Relaxed structures from a DFT study of an O vacancy holding one H in amorphous In-Ga-Zn oxide (In:Ga:Zn = 1:3:6)

They can include metastable forms and reference structures, such as a clean host or a free molecule. Learned potentials proposed many of the starting structures, and made any amorphous part.

A periodic cell (Ga21HIn7O83Zn42, charge +1), relaxed in r2SCAN:
154
Lattice="12.4841 0 0 0 12.4841 0 0 0 12.4841" pbc="T T T"
Ga 3.635 7.503 0.05
Zn 1.109 5.163 0.168
O 0.478 10.869 0.329
Zn 11.341 3.75 0.49
Zn 6.194 4.746 0.525
Zn 2.292 11.488 0.821
O 9.663 2.774 0.864
O 2.487 6.182 1.03
O 11.219 0.488 1.123
O 8.081 0.227 1.217
O 1.592 0.823 1.186
In 10.716 6.968 1.35
Zn 6.635 1.755 1.399
O 9.112 5.611 1.409
O 0.221 8.146 1.432
O 4.792 1.246 1.473
O 6.124 10.229 1.502
O 0.577 3.841 1.57
Zn 3.851 2.995 1.673
O 4.561 7.539 1.651
Ga 9.644 1.154 1.776
O 5.194 4.48 2.153
Ga 0.203 0.346 2.295
O 10.179 8.757 2.281
Zn 1.201 6.782 2.441
Ga 5.682 8.711 2.441
Zn 3.881 5.867 2.461
Zn 7.387 11.267 2.517
Zn 8.834 4.179 2.605
O 2.877 11.205 2.636
Zn 4.269 12.441 2.83
O 7.549 2.597 2.885
O 7.227 7.924 2.98
O 11.858 6.42 3.148
In 12.097 9.239 3.103
Ga 1.158 3.246 3.188
O 12.117 11.363 3.346
O 2.993 3.179 3.417
Ga 8.806 8.799 3.461
O 9.674 0.801 3.599
O 0.225 1.705 3.553
O 6.187 12.387 3.567
Zn 6.205 3.829 3.744
O 2.648 6.566 3.835
O 8.626 10.596 3.787
O 10.325 3.776 3.92
O 4.884 9.226 4.004
Zn 7.793 1.144 4.118
Zn 1.788 11.143 4.152
O 7.764 4.837 4.343
Ga 11.538 5.105 4.328
O 1.453 9.164 4.324
Zn 10.324 11.413 4.335
Zn 11.012 2.009 4.418
Zn 3.198 8.425 4.434
Zn 7.318 6.642 4.472
O 0.757 4.405 4.662
O 3.889 0.714 4.804
O 8.907 7.667 4.916
Ga 3.678 2.558 5.044
O 11.341 8.945 5.052
Ga 5.504 0 5.284
O 5.426 3.099 5.354
Ga 1.899 5.8 5.363
Zn 9.04 4.114 5.608
Ga 10.489 7.501 5.76
In 5.789 9.199 5.847
O 1.328 11.705 5.842
O 7.132 0.729 5.928
O 10.709 5.62 5.939
Zn 0.564 8.891 6.069
O 6.457 7.166 6.178
O 11.276 1.742 6.279
O 0.702 6.874 6.268
O 10.266 11.403 6.312
O 2.411 2.441 6.388
O 3.321 5.224 6.373
O 3.922 8.202 6.372
O 5.046 11.105 6.379
Zn 6.909 2.632 6.607
Zn 2.47 0.417 6.696
Zn 12.131 11.995 6.743
O 7.568 9.757 6.811
Zn 0.454 2.405 6.939
Zn 4.763 6.406 6.887
In 8.252 11.729 7.053
Ga 9.775 2.327 7.26
Zn 12.122 5.789 7.468
O 10.063 7.964 7.512
In 7.997 7.75 7.556
Zn 10.412 9.853 7.627
O 12.372 9.928 7.627
Zn 2.663 3.98 7.666
O 0.706 4.108 7.899
O 3.86 0.511 8.047
O 0.652 0.699 8.019
Zn 3.243 8.873 7.959
O 9.089 0.841 8.14
O 8.359 5.623 8.168
Ga 4.957 11.523 8.203
H 7.428 5.409 8.383
O 6.781 2.787 8.491
O 5.562 5.911 8.625
O 6.721 11.868 8.65
O 10.495 3.227 8.718
O 1.769 8.063 8.811
Zn 5.514 4.063 8.905
O 4.275 10.052 9.033
O 3.679 3.45 9.246
Ga 9.595 4.737 9.226
Ga 0.559 9.402 9.242
O 11.233 5.713 9.274
O 9.426 10.551 9.261
O 7.21 8.332 9.395
Ga 3.677 1.589 9.53
Zn 10.033 0.056 9.591
Zn 6.94 1.169 9.574
Zn 7.405 10.215 9.563
Ga 0.923 0.065 9.707
In 12.402 3.908 9.817
O 1.547 10.821 9.876
Zn 2.15 6.913 10.256
In 5.791 7.165 10.357
O 2.168 1.159 10.522
O 5.176 1.18 10.483
O 11.714 12.474 10.493
O 11.934 8.761 10.59
O 1.476 5.152 10.681
Zn 3.194 10.091 10.7
Zn 11.309 6.852 10.842
O 8.534 1.093 10.944
Zn 9.942 9.361 10.868
Zn 3.316 4.4 11.033
O 9.088 4.396 10.951
O 3.931 6.283 11.062
O 6.97 10.992 11.352
O 12.296 2.84 11.512
O 2.313 8.486 11.622
O 4.956 8.725 11.606
Ga 8.569 2.84 11.778
O 6.709 6.039 11.802
O 9.744 7.627 11.75
O 9.861 10.992 12.015
Ga 8.329 12.007 11.991
Zn 4.302 0.917 12.13
Zn 8.573 6.094 12.066
O 3.915 11.351 12.122
Zn 1.444 2.125 12.25
Ga 11.528 11.793 12.2
O 3.26 3.002 12.336
Zn 0.575 9.031 12.268
Ga 5.511 10.341 12.271
O 11.709 5.694 12.416
O 6.886 3.027 12.454

A periodic cell (Ga21HIn7O83Zn42, charge +1), relaxed in HSE06:
154
Lattice="12.4841 0 0 0 12.4841 0 0 0 12.4841" pbc="T T T"
Ga 3.637 7.508 0.043
Zn 1.113 5.155 0.17
O 0.478 10.872 0.309
Zn 11.344 3.755 0.496
Zn 6.193 4.736 0.522
Zn 2.284 11.482 0.838
O 9.668 2.759 0.854
O 2.486 6.191 1.024
O 11.21 0.474 1.131
O 8.081 0.232 1.213
O 1.572 0.816 1.182
Zn 6.64 1.763 1.401
O 9.148 5.606 1.411
In 10.74 6.96 1.353
O 0.235 8.16 1.445
O 4.794 1.253 1.467
O 6.113 10.226 1.5
O 0.573 3.844 1.581
Zn 3.847 2.997 1.665
O 4.54 7.563 1.651
Ga 9.642 1.151 1.773
O 5.185 4.48 2.152
Ga 0.192 0.344 2.298
O 10.198 8.745 2.259
Zn 3.884 5.88 2.444
Zn 1.221 6.801 2.45
Ga 5.68 8.713 2.438
Zn 7.374 11.273 2.506
Zn 8.833 4.195 2.623
O 2.884 11.222 2.643
Zn 4.266 12.466 2.841
O 7.549 2.605 2.888
O 7.226 7.915 2.939
O 11.875 6.425 3.143
In 12.094 9.234 3.107
Ga 1.157 3.236 3.187
O 12.124 11.35 3.342
O 2.986 3.15 3.416
Ga 8.803 8.791 3.402
O 0.214 1.703 3.547
O 9.674 0.805 3.592
O 6.194 12.393 3.57
Zn 6.202 3.829 3.748
O 8.637 10.581 3.738
O 2.667 6.557 3.845
O 10.336 3.797 3.916
O 4.909 9.202 4.019
Zn 7.798 1.151 4.118
Zn 1.786 11.109 4.152
O 7.751 4.855 4.332
Ga 11.554 5.115 4.321
O 1.458 9.138 4.317
Zn 10.311 11.41 4.329
Zn 11.006 2.023 4.415
Zn 7.314 6.664 4.466
Zn 3.213 8.412 4.452
O 0.766 4.409 4.649
O 3.906 0.712 4.815
O 8.909 7.677 4.86
Ga 3.679 2.55 5.044
O 11.35 8.923 5.045
Ga 5.519 12.482 5.285
O 5.422 3.092 5.354
Ga 1.918 5.783 5.362
Zn 9.05 4.146 5.59
Ga 10.455 7.508 5.742
O 7.144 0.718 5.928
O 10.713 5.638 5.921
In 5.798 9.206 5.859
O 1.361 11.672 5.852
Zn 0.56 8.836 6.061
O 6.471 7.183 6.185
O 11.252 1.797 6.275
O 0.726 6.841 6.279
O 10.266 11.395 6.309
O 2.404 2.434 6.379
O 3.331 5.222 6.385
O 3.946 8.209 6.392
O 5.063 11.108 6.383
Zn 6.909 2.62 6.612
Zn 2.479 0.419 6.686
O 7.569 9.768 6.818
Zn 12.166 11.909 6.755
Zn 4.774 6.412 6.904
Zn 0.441 2.379 6.962
In 8.258 11.735 7.062
Ga 9.766 2.331 7.275
Zn 12.113 5.759 7.451
O 10.024 7.962 7.485
In 7.976 7.759 7.581
Zn 10.397 9.842 7.625
O 12.36 9.894 7.625
Zn 2.648 3.969 7.657
O 0.696 4.087 7.916
O 0.638 0.67 8.01
Zn 3.259 8.899 7.969
O 3.86 0.514 8.052
O 9.101 0.832 8.137
O 8.341 5.64 8.2
Ga 4.963 11.537 8.201
H 7.41 5.438 8.411
O 6.765 2.779 8.492
O 5.581 5.91 8.641
O 10.481 3.24 8.726
O 6.723 11.874 8.65
O 1.787 8.078 8.81
Zn 5.507 4.06 8.908
O 4.275 10.082 9.042
O 3.675 3.446 9.24
Ga 9.58 4.741 9.234
Ga 0.561 9.394 9.239
O 11.22 5.714 9.271
O 9.423 10.542 9.265
O 7.179 8.341 9.394
Ga 3.671 1.589 9.531
Zn 10.025 0.045 9.602
Zn 6.926 1.172 9.584
Zn 7.403 10.223 9.57
Ga 0.913 0.064 9.703
In 12.388 3.935 9.825
O 1.532 10.822 9.862
Zn 2.163 6.927 10.258
In 5.801 7.156 10.376
O 11.714 0.004 10.5
O 2.16 1.156 10.507
O 5.16 1.184 10.488
O 11.944 8.754 10.588
O 1.467 5.171 10.673
Zn 3.18 10.112 10.698
Zn 11.303 6.851 10.843
O 8.524 1.094 10.949
Zn 9.956 9.365 10.886
Zn 3.294 4.403 11.014
O 9.078 4.396 10.955
O 3.937 6.285 11.062
O 6.969 10.991 11.364
O 12.304 2.869 11.507
O 2.321 8.495 11.621
O 4.965 8.716 11.607
Ga 8.573 2.84 11.782
O 6.712 6.056 11.829
O 9.747 7.629 11.75
O 9.861 11.009 12.005
Ga 8.325 12.011 11.992
Zn 4.3 0.896 12.134
Zn 8.579 6.099 12.086
O 3.914 11.341 12.129
Zn 1.442 2.117 12.24
Ga 11.531 11.8 12.199
O 3.236 3.021 12.335
Zn 0.581 9.031 12.273
Ga 5.508 10.33 12.27
O 11.718 5.705 12.418
O 6.892 3.026 12.45

A periodic cell (Ga21HIn7O83Zn42, charge +1), relaxed in r2SCAN:
154
Lattice="12.4841 0 0 0 12.4841 0 0 0 12.4841" pbc="T T T"
Ga 3.599 7.511 0.038
Zn 1.119 5.001 0.067
O 0.442 10.876 0.33
O 9.85 2.57 0.457
Zn 6.197 4.691 0.538
Zn 11.189 3.991 0.59
O 2.534 6.051 0.938
Zn 2.199 11.488 0.964
O 7.993 0.175 1.243
O 9.525 5.352 1.25
In 10.871 7.028 1.239
O 1.467 0.856 1.275
O 11.056 0.364 1.379
Zn 6.668 1.824 1.415
O 0.396 8.178 1.448
O 4.836 1.228 1.5
O 6.035 10.286 1.51
Zn 3.886 2.986 1.696
O 4.395 7.647 1.711
Ga 9.49 1.298 1.823
O 0.348 4.239 1.879
O 10.282 8.815 2.091
O 5.208 4.484 2.183
Zn 1.242 6.632 2.338
Ga 0.096 0.374 2.439
Zn 3.905 5.887 2.442
Ga 5.656 8.733 2.421
O 8.148 2.507 2.549
Zn 7.412 11.219 2.532
Zn 8.856 4.349 2.712
O 2.869 11.258 2.749
O 7.216 7.83 2.75
Zn 4.36 12.372 2.83
In 12.163 9.152 3.148
Ga 1.081 3.272 3.202
O 11.925 6.622 3.195
Ga 8.84 8.67 3.183
O 2.917 3.173 3.392
O 12.197 11.321 3.469
H 5.964 2.163 3.578
O 9.579 0.72 3.733
O 0.095 1.78 3.662
O 8.624 10.4 3.729
O 6.193 12.233 3.654
O 2.677 6.572 3.837
Zn 6.135 3.734 3.885
Zn 7.63 1.289 4.034
O 10.29 3.951 4.039
O 5.027 9.154 4.089
O 7.684 4.77 4.343
Ga 11.592 5.233 4.273
Zn 7.263 6.652 4.337
Zn 1.741 11.123 4.254
Zn 10.252 11.346 4.315
Zn 10.767 2.065 4.445
O 9.107 7.298 4.397
O 1.496 9.154 4.437
Zn 3.277 8.456 4.489
O 0.762 4.432 4.777
O 3.913 0.799 4.886
Ga 3.64 2.648 5.032
O 11.272 8.995 5.063
Ga 5.489 12.452 5.326
Ga 1.955 5.891 5.399
O 5.179 3.445 5.647
Zn 9.165 4.683 5.715
Ga 10.32 7.58 5.697
O 7.041 0.911 5.937
O 10.866 5.779 5.925
In 5.967 9.247 5.942
O 1.398 11.646 6.027
O 6.557 7.146 6.098
Zn 0.499 8.828 6.105
O 11.137 2.467 6.271
Zn 0.465 3.04 6.315
O 10.217 11.417 6.29
O 2.337 2.504 6.358
O 0.804 6.928 6.351
O 4.069 8.259 6.443
O 5.008 11.111 6.439
Zn 2.547 0.514 6.534
O 3.31 5.332 6.481
Zn 6.306 2.511 6.838
Zn 12.132 11.61 6.769
Zn 4.819 6.436 6.85
O 7.648 9.954 6.933
In 8.241 11.955 7.024
O 9.676 7.875 7.384
Zn 12.166 5.88 7.499
O 8.63 4.993 7.607
Zn 10.028 9.763 7.573
O 12.103 9.765 7.638
Zn 2.707 4.037 7.744
In 7.809 7.001 7.817
Ga 10.831 1.66 7.867
O 0.763 4.205 7.889
O 3.838 0.642 7.986
Zn 3.284 8.982 7.953
O 12.361 0.603 8.093
O 9.288 0.781 8.241
Ga 4.91 11.631 8.251
O 6.72 2.702 8.624
O 5.811 6.042 8.589
O 6.696 11.947 8.638
O 1.783 8.212 8.799
Zn 5.715 4.217 8.957
Ga 9.665 4.474 9.04
O 10.778 2.998 9.122
O 4.204 10.191 9.11
O 11.19 5.655 9.205
Ga 0.463 9.438 9.223
O 3.822 3.518 9.257
Zn 7.383 10.162 9.346
O 9.39 10.451 9.342
O 7.287 8.238 9.419
Ga 3.577 1.667 9.506
Ga 0.635 0.137 9.722
Zn 6.791 1.115 9.737
O 1.389 10.944 9.784
Zn 9.873 12.325 9.84
In 0.068 3.952 9.855
Zn 2.212 6.994 10.184
O 1.885 1.4 10.258
O 4.967 0.992 10.464
O 1.621 5.226 10.54
In 5.869 7.197 10.497
O 11.905 8.77 10.598
O 11.58 0.149 10.745
O 8.894 4.362 10.711
Zn 11.273 6.864 10.708
Zn 3.029 10.224 10.696
O 8.384 0.985 10.94
Zn 9.864 9.312 10.917
O 4.006 6.299 11.042
Zn 3.371 4.417 11.062
O 6.886 10.928 11.285
Ga 8.565 2.788 11.649
O 2.313 8.524 11.577
O 9.725 7.568 11.732
O 4.962 8.697 11.676
O 0.126 3.272 11.788
Zn 8.667 5.954 12.001
O 6.779 6.082 11.967
O 9.781 10.976 12.03
Ga 8.198 11.926 12.048
Zn 4.318 0.887 12.196
Zn 1.478 2.012 12.227
Zn 0.561 9.038 12.249
O 3.796 11.345 12.186
O 3.288 2.94 12.331
O 11.848 5.858 12.286
Ga 5.434 10.353 12.257
O 6.87 3 12.374
Ga 11.42 11.799 12.385

A periodic cell (Ga21HIn7O83Zn42, charge +1), relaxed in HSE06:
154
Lattice="12.4841 0 0 0 12.4841 0 0 0 12.4841" pbc="T T T"
Ga 3.604 7.516 0.032
Zn 1.111 5.007 0.078
O 0.437 10.876 0.331
O 9.845 2.568 0.469
Zn 6.202 4.695 0.536
Zn 11.2 3.969 0.581
O 2.526 6.073 0.94
Zn 2.194 11.489 0.973
O 7.993 0.176 1.24
O 1.445 0.851 1.259
O 9.514 5.356 1.264
In 10.872 7.004 1.257
O 11.049 0.365 1.377
Zn 6.669 1.832 1.421
O 4.832 1.242 1.492
O 0.384 8.194 1.461
O 6.051 10.259 1.5
Zn 3.885 2.995 1.686
O 4.394 7.658 1.702
Ga 9.484 1.291 1.825
O 0.353 4.188 1.854
O 10.281 8.785 2.089
O 5.201 4.496 2.179
Ga 0.087 0.375 2.43
Zn 3.9 5.901 2.427
Zn 1.262 6.684 2.352
Ga 5.657 8.727 2.427
Zn 7.401 11.217 2.523
O 8.152 2.5 2.558
Zn 8.867 4.337 2.728
O 7.209 7.823 2.756
O 2.862 11.293 2.758
Zn 4.34 12.424 2.853
In 12.146 9.168 3.138
Ga 1.082 3.261 3.197
O 11.936 6.592 3.178
Ga 8.834 8.659 3.167
O 2.914 3.155 3.39
O 12.19 11.319 3.453
H 5.958 2.164 3.576
O 6.196 12.237 3.649
O 9.588 0.722 3.732
O 0.1 1.773 3.656
O 8.631 10.389 3.696
O 2.686 6.574 3.846
Zn 6.122 3.752 3.886
Zn 7.643 1.274 4.035
O 10.298 3.952 4.058
O 5.034 9.143 4.095
Ga 11.597 5.232 4.279
Zn 1.72 11.117 4.252
Zn 10.234 11.347 4.32
Zn 10.781 2.064 4.447
O 7.683 4.771 4.352
Zn 7.267 6.655 4.35
O 9.107 7.297 4.386
O 1.49 9.151 4.423
Zn 3.277 8.459 4.498
O 0.766 4.429 4.768
O 3.933 0.798 4.891
Ga 3.641 2.64 5.025
O 11.274 8.98 5.047
Ga 5.505 12.442 5.321
Ga 1.961 5.882 5.396
O 5.172 3.437 5.643
Zn 9.164 4.699 5.72
Ga 10.307 7.585 5.686
O 7.052 0.892 5.939
O 10.867 5.792 5.919
In 5.961 9.249 5.944
O 1.397 11.657 6.025
O 6.558 7.159 6.107
Zn 0.491 8.807 6.088
O 11.156 2.437 6.274
O 2.343 2.497 6.35
Zn 0.472 3.038 6.316
O 0.813 6.915 6.347
O 10.213 11.41 6.294
O 5.009 11.114 6.438
Zn 2.565 0.507 6.533
O 3.314 5.334 6.478
O 4.075 8.27 6.455
Zn 6.305 2.491 6.821
Zn 12.139 11.604 6.786
Zn 4.815 6.449 6.867
O 7.629 9.978 6.911
In 8.249 11.951 7.039
O 9.651 7.884 7.361
Zn 12.166 5.872 7.492
O 8.637 5.017 7.618
Zn 10.038 9.759 7.58
O 12.11 9.751 7.636
Zn 2.707 4.031 7.729
In 7.8 7.008 7.816
Ga 10.837 1.659 7.875
O 0.764 4.203 7.892
O 3.846 0.64 7.995
Zn 3.29 9.001 7.962
O 12.354 0.592 8.114
O 9.303 0.769 8.244
Ga 4.92 11.635 8.245
O 6.709 2.705 8.605
O 5.805 6.038 8.596
O 6.699 11.948 8.641
O 1.795 8.217 8.799
Zn 5.699 4.211 8.957
Ga 9.663 4.484 9.047
O 10.784 3.018 9.099
O 4.205 10.211 9.111
O 11.188 5.663 9.207
Ga 0.466 9.428 9.22
O 3.809 3.512 9.252
O 9.388 10.44 9.345
O 7.256 8.235 9.399
Zn 7.386 10.16 9.358
Ga 3.58 1.663 9.512
Ga 0.638 0.129 9.732
Zn 6.792 1.125 9.73
In 0.057 3.981 9.849
O 1.38 10.934 9.784
Zn 9.88 12.313 9.846
Zn 2.219 7.006 10.194
O 1.906 1.364 10.271
O 4.975 1.023 10.476
O 1.604 5.244 10.544
In 5.871 7.19 10.499
O 11.914 8.762 10.596
O 8.904 4.354 10.716
Zn 11.272 6.862 10.724
Zn 3.027 10.235 10.695
O 11.585 0.143 10.75
O 8.381 0.99 10.945
Zn 9.876 9.315 10.935
Zn 3.348 4.423 11.044
O 4.007 6.303 11.043
O 6.889 10.928 11.296
O 2.319 8.532 11.583
Ga 8.568 2.787 11.659
O 9.725 7.566 11.732
O 4.968 8.69 11.666
O 0.117 3.272 11.752
Zn 8.668 5.957 12.014
O 6.78 6.08 11.954
O 9.781 10.991 12.023
Ga 8.197 11.934 12.046
Zn 4.317 0.86 12.197
Zn 1.471 2.026 12.222
O 3.807 11.335 12.191
O 3.263 2.97 12.335
O 11.839 5.856 12.301
Zn 0.566 9.041 12.254
Ga 5.441 10.336 12.258
O 6.881 3.008 12.386
Ga 11.422 11.804 12.389
